Relaxed surfaces of Mn3Ge (P63/mmc)

Miller indices refer to the conventional cell with roughly a = 5.3 Å, c = 4.3 Å. A slab's termination, or an adsorbate's site, needn't be the most stable one. Unless it was free, the lattice is the bulk crystal's, which may come from another functional.

A (10-10) slab (6 Ge and 18 Mn atoms, net moment 20.6 μB), relaxed in r2SCAN:
24
Lattice="4.4095 0 0 0 5.3659 0 0 0 26.6498" pbc="T T F"
Mn 1.102 5.356 7.007
Ge 1.102 2.666 7.059
Mn 3.307 1.254 7.814
Mn 3.307 3.876 7.87
Mn 1.102 1.405 9.441
Mn 1.102 4.08 9.362
Ge 3.307 2.639 10.254
Mn 3.307 5.31 10.255
Mn 1.102 2.711 11.769
Ge 1.102 5.362 11.753
Mn 3.307 1.258 12.563
Mn 3.307 3.935 12.599
Mn 1.102 1.334 14.051
Mn 1.102 4.011 14.087
Mn 3.307 2.558 14.881
Ge 3.307 5.272 14.897
Ge 1.102 2.629 16.395
Mn 1.102 5.325 16.395
Mn 3.307 3.864 17.209
Mn 3.307 1.189 17.287
Mn 1.102 1.393 18.78
Mn 1.102 4.015 18.835
Ge 3.307 2.603 19.591
Mn 3.307 5.278 19.643

A (0001) slab (6 Ge and 18 Mn atoms, net moment 18.7 μB), relaxed in r2SCAN:
24
Lattice="5.3172 0 0 -2.6586 4.661 0 0 0 25.3038" pbc="T T F"
Ge 2.659 1.51 6.975
Mn 0 1.479 7.147
Mn -1.316 3.848 7.074
Mn 1.316 3.848 7.074
Mn 1.341 0.832 9.333
Mn 3.976 0.832 9.333
Ge 0 3.157 9.327
Mn 2.659 3.159 9.302
Mn 0 1.477 11.548
Ge 2.659 1.523 11.546
Mn -1.323 3.834 11.544
Mn 1.323 3.834 11.544
Mn 1.335 0.827 13.76
Mn 3.982 0.827 13.76
Ge 0 3.138 13.757
Mn 2.659 3.184 13.756
Mn 0 1.502 16.002
Ge 2.659 1.504 15.976
Mn -1.317 3.829 15.97
Mn 1.317 3.829 15.97
Mn 1.342 0.813 18.23
Mn 3.975 0.813 18.23
Mn 2.659 3.182 18.157
Ge 0 3.151 18.329

A (30-31) slab (16 Ge and 48 Mn atoms, net moment 56.9 μB), relaxed in r2SCAN:
64
Lattice="5.3659 0 0 2.6344 14.0117 0 0 0 25.2317" pbc="T T F"
Mn 4.084 8.838 6.937
Mn 2.686 11.47 6.949
Ge 5.335 11.449 7.037
Mn 6.733 9.252 7.158
Mn 6.565 6.64 7.316
Mn 2.585 4.09 7.806
Ge 5.365 4.313 7.77
Mn 3.884 6.406 7.938
Mn 5.428 1.741 8.303
Ge 2.73 1.558 8.491
Mn 4.148 13.259 8.512
Mn 6.83 13.287 8.487
Mn 3.921 10.605 9.155
Mn 2.633 8.228 9.282
Ge 5.355 8.283 9.31
Mn 6.595 10.68 9.326
Mn 4.071 3.374 10.047
Mn 1.369 3.356 10.144
Ge 2.631 5.683 10.085
Mn 5.369 5.733 10.06
Mn 1.29 0.819 10.661
Mn 4.002 0.814 10.718
Mn 2.737 12.455 10.773
Ge 5.39 12.486 10.771
Ge 2.634 9.879 11.454
Mn 5.288 9.889 11.48
Mn 4.061 7.517 11.555
Mn 6.742 7.535 11.579
Ge 2.714 2.6 12.302
Mn 5.41 2.588 12.308
Mn 3.958 4.919 12.296
Mn 1.27 4.954 12.26
Ge 0.018 0.041 12.93
Mn 2.687 0.053 12.924
Mn 6.774 11.733 12.935
Mn 4.096 11.699 12.971
Mn 3.99 9.118 13.652
Mn 6.671 9.136 13.676
Ge 2.732 6.773 13.777
Mn 5.443 6.763 13.752
Mn 4.096 1.826 14.513
Mn 2.629 4.197 14.459
Ge 5.342 4.167 14.46
Mn 1.441 1.822 14.571
Ge 2.735 10.969 15.147
Mn 3.997 13.296 15.088
Mn 5.363 10.92 15.172
Mn 6.661 13.278 15.185
Mn 4.136 5.972 15.906
Mn 2.733 8.425 15.95
Ge 5.377 8.37 15.922
Mn 1.445 6.048 16.077
Ge 5.367 1.083 16.741
Mn 1.217 3.393 16.72
Mn 3.902 3.366 16.745
Mn 2.669 0.9 16.928
Mn 6.848 10.246 17.293
Mn 2.781 12.562 17.425
Ge 5.367 12.339 17.461
Mn 4.166 10.013 17.915
Mn 3.998 7.401 18.073
Ge 5.397 5.203 18.195
Mn 2.68 5.183 18.282
Mn 6.648 7.815 18.295

A (20-21) slab (10 Ge and 30 Mn atoms, net moment 38.7 μB), relaxed in r2SCAN:
40
Lattice="5.3659 0 0 2.6344 9.9553 0 0 0 22.775" pbc="T T F"
Mn 1.287 3.192 6.752
Mn 4.179 5.299 6.767
Ge 5.436 0.811 6.873
Mn 2.672 0.518 6.99
Mn 2.795 8.178 7.042
Mn 1.538 5.8 7.195
Ge 5.408 7.844 7.356
Mn 3.961 2.782 7.463
Mn 2.643 4.307 9.042
Ge 5.362 4.409 9.097
Mn 3.751 6.687 9.132
Mn 6.897 9.303 9.14
Mn 4.183 9.313 9.25
Mn 5.481 1.751 9.385
Ge 2.736 1.679 9.477
Mn 6.504 6.726 9.572
Mn 4.031 3.273 11.185
Mn 1.317 3.307 11.265
Mn 2.852 8.191 11.255
Ge 5.423 8.279 11.329
Ge 2.577 5.583 11.446
Mn 4.049 0.6 11.51
Mn 5.149 5.671 11.52
Mn 1.335 0.633 11.59
Mn 6.862 7.135 13.203
Ge 2.63 2.228 13.298
Mn 5.25 2.155 13.39
Mn 3.818 4.548 13.525
Mn 6.469 4.558 13.635
Mn 4.249 7.175 13.643
Ge 2.638 9.453 13.678
Mn 5.357 9.555 13.733
Mn 1.405 1.124 15.312
Ge 2.593 6.017 15.419
Mn 6.462 8.061 15.58
Mn 5.205 5.684 15.733
Mn 2.694 3.389 15.785
Ge 5.296 3.095 15.902
Mn 4.079 0.714 16.023
Mn 3.822 8.563 16.008
